Relaxed surfaces of ZnAl2O4 (Fd-3m)

Miller indices refer to the conventional cell with roughly a = 8.0 Å. A slab's termination, or an adsorbate's site, needn't be the most stable one. Unless it was free, the lattice is the bulk crystal's, which may come from another functional.

A (100) slab with OH added as an adsorbate (16 Al, 1 H, 33 O and 8 Zn atoms, net moment 1 μB), relaxed in r2SCAN with the first 29 atoms held:
58
Lattice="8.0789 0 0 0 8.0789 0 0 0 22.0189" pbc="T T F"
Zn 1.01 7.069 6.246
O 7.876 0.203 6.622
O 1.813 2.14 6.603
O 0.207 3.919 6.603
O 2.223 5.856 6.622
O 5.939 6.266 6.603
O 4.16 7.872 6.603
Al 5.953 0.018 6.838
O 6.21 1.869 6.844
Al 8.061 2.126 6.838
Al 2.037 3.934 6.838
O 3.889 4.19 6.844
Al 4.145 6.041 6.838
Zn 3.045 1.026 7.55
Zn 7.053 5.034 7.55
O 6.203 0.113 8.685
O 7.966 1.876 8.685
Al 6.044 2.035 8.685
Al 4.055 4.024 8.685
O 2.133 4.183 8.685
O 3.896 5.946 8.685
O 4.147 2.128 8.815
O 5.951 3.932 8.815
O 0.131 6.19 8.82
O 1.889 7.948 8.82
Al 8.067 0.012 8.862
Al 2.032 6.047 8.862
Zn 1.01 3.03 9.759
Zn 5.049 7.069 9.759
O 5.948 2.13 10.644
O 4.149 3.929 10.647
Al 4.055 2.031 10.707
Al 6.047 4.024 10.708
O 1.901 6.177 10.715
O 0.115 7.963 10.718
O 3.918 0.131 10.82
O 2.153 1.897 10.816
O 7.949 4.161 10.819
O 6.181 5.926 10.816
Al 0.002 6.064 10.816
Al 2.014 8.076 10.818
Zn 3.025 5.05 11.926
Zn 7.051 1.024 11.951
Al 1.951 2.04 12.649
O 2.231 0.204 12.707
O 3.933 1.921 12.698
Al 0.067 4.007 12.654
O 6.158 4.149 12.694
O 7.872 5.846 12.707
Al 6.034 6.125 12.651
Al 4.068 8.01 12.654
O 0.146 2.206 12.892
O 1.887 3.851 12.902
O 4.224 6.189 12.904
O 5.87 7.929 12.893
Zn 4.841 3.234 13.709
O 4.61 3.566 15.479
H 3.953 4.253 15.642

A (100) slab with OH added as an adsorbate (16 Al, 1 H, 33 O and 8 Zn atoms, net moment 1 μB), relaxed in r2SCAN with the first 29 atoms held:
58
Lattice="8.0789 0 0 0 8.0789 0 0 0 22.0189" pbc="T T F"
Zn 1.01 7.069 6.246
O 7.876 0.203 6.622
O 1.813 2.14 6.603
O 0.207 3.919 6.603
O 2.223 5.856 6.622
O 5.939 6.266 6.603
O 4.16 7.872 6.603
Al 5.953 0.018 6.838
O 6.21 1.869 6.844
Al 8.061 2.126 6.838
Al 2.037 3.934 6.838
O 3.889 4.19 6.844
Al 4.145 6.041 6.838
Zn 3.045 1.026 7.55
Zn 7.053 5.034 7.55
O 6.203 0.113 8.685
O 7.966 1.876 8.685
Al 6.044 2.035 8.685
Al 4.055 4.024 8.685
O 2.133 4.183 8.685
O 3.896 5.946 8.685
O 4.147 2.128 8.815
O 5.951 3.932 8.815
O 0.131 6.19 8.82
O 1.889 7.948 8.82
Al 8.067 0.012 8.862
Al 2.032 6.047 8.862
Zn 1.01 3.03 9.759
Zn 5.049 7.069 9.759
O 5.941 2.123 10.638
O 4.129 3.928 10.634
Al 4.061 2.042 10.69
Al 6.058 4.045 10.686
O 1.917 6.163 10.727
O 0.135 7.94 10.708
O 3.93 0.151 10.829
O 2.191 1.914 10.833
Al 0.026 6.02 10.841
O 6.207 5.965 10.785
Al 2.025 8.068 10.827
O 7.959 4.147 10.867
Zn 7.051 0.949 11.856
Zn 3 4.989 11.984
O 6.05 4.205 12.529
Al 5.991 6.107 12.616
O 2.221 0.203 12.705
Al 1.974 2.028 12.657
O 7.826 5.838 12.741
Al 4.044 8.03 12.664
O 3.989 1.905 12.837
O 0.155 2.123 12.762
Al 7.998 3.964 12.869
O 4.192 6.219 12.883
O 5.862 7.933 12.903
O 1.813 3.817 12.982
Zn 5.445 2.786 13.656
O 6.988 3.458 14.62
H 7.458 2.855 15.202

A (100) slab (16 Al, 32 O and 8 Zn atoms), relaxed in r2SCAN with the first 29 atoms held:
56
Lattice="8.0789 0 0 0 8.0789 0 0 0 22.0189" pbc="T T F"
Zn 1.01 7.069 6.246
O 7.876 0.203 6.622
O 1.813 2.14 6.603
O 0.207 3.919 6.603
O 2.223 5.856 6.622
O 5.939 6.266 6.603
O 4.16 7.872 6.603
Al 5.953 0.018 6.838
O 6.21 1.869 6.844
Al 8.061 2.126 6.838
Al 2.037 3.934 6.838
O 3.889 4.19 6.844
Al 4.145 6.041 6.838
Zn 3.045 1.026 7.55
Zn 7.053 5.034 7.55
O 6.203 0.113 8.685
O 7.966 1.876 8.685
Al 6.044 2.035 8.685
Al 4.055 4.024 8.685
O 2.133 4.183 8.685
O 3.896 5.946 8.685
O 4.147 2.128 8.815
O 5.951 3.932 8.815
O 0.131 6.19 8.82
O 1.889 7.948 8.82
Al 8.067 0.012 8.862
Al 2.032 6.047 8.862
Zn 1.01 3.03 9.759
Zn 5.049 7.069 9.759
Al 4.028 2.007 10.657
O 5.929 2.15 10.696
O 4.17 3.909 10.698
Al 6.072 4.051 10.657
O 1.911 6.168 10.703
O 0.109 7.97 10.703
O 3.925 0.142 10.831
O 2.162 1.905 10.832
O 7.937 4.154 10.831
O 6.174 5.917 10.832
Al 0.015 6.074 10.832
Al 2.005 8.064 10.832
Zn 7.084 0.996 11.966
Zn 3.012 5.068 11.966
O 2.172 0.149 12.675
Al 1.913 2 12.677
Al 0.107 4.057 12.677
O 7.929 5.907 12.675
Al 6.079 6.166 12.676
Al 4.022 7.972 12.677
O 3.837 1.818 12.887
O 0.121 2.227 12.913
O 1.902 3.831 12.911
O 6.26 4.242 12.887
O 4.248 6.178 12.911
O 5.852 7.959 12.911
Zn 5.037 3.042 13.264

A (100) slab (16 Al, 32 O and 8 Zn atoms), relaxed in HSE06+D4 with the first 29 atoms held:
56
Lattice="8.0789 0 0 0 8.0789 0 0 0 22.0189" pbc="T T F"
Zn 1.01 7.069 6.246
O 7.876 0.203 6.622
O 1.813 2.14 6.603
O 0.207 3.919 6.603
O 2.223 5.856 6.622
O 5.939 6.266 6.603
O 4.16 7.872 6.603
Al 5.953 0.018 6.838
O 6.21 1.869 6.844
Al 8.061 2.126 6.838
Al 2.037 3.934 6.838
O 3.889 4.19 6.844
Al 4.145 6.041 6.838
Zn 3.045 1.026 7.55
Zn 7.053 5.034 7.55
O 6.203 0.113 8.685
O 7.966 1.876 8.685
Al 6.044 2.035 8.685
Al 4.055 4.024 8.685
O 2.133 4.183 8.685
O 3.896 5.946 8.685
O 4.147 2.128 8.815
O 5.951 3.932 8.815
O 0.131 6.19 8.82
O 1.889 7.948 8.82
Al 8.067 0.012 8.862
Al 2.032 6.047 8.862
Zn 1.01 3.03 9.759
Zn 5.049 7.069 9.759
Al 4.029 2.009 10.647
Al 6.07 4.05 10.647
O 5.928 2.151 10.684
O 4.171 3.908 10.684
O 1.908 6.171 10.69
O 0.112 7.967 10.69
O 3.919 0.143 10.804
O 2.163 1.899 10.804
O 7.936 4.16 10.804
O 6.18 5.916 10.804
Al 0.014 6.073 10.807
Al 2.006 8.065 10.807
Zn 7.09 0.989 11.937
Zn 3.009 5.07 11.937
Al 1.914 2.002 12.636
Al 0.106 4.057 12.636
Al 6.077 6.165 12.636
Al 4.022 7.973 12.636
O 2.176 0.156 12.65
O 7.923 5.903 12.65
O 3.842 1.823 12.826
O 6.256 4.237 12.826
O 0.122 2.23 12.874
O 1.897 3.829 12.874
O 4.25 6.182 12.874
O 5.849 7.956 12.874
Zn 5.049 3.03 13.24
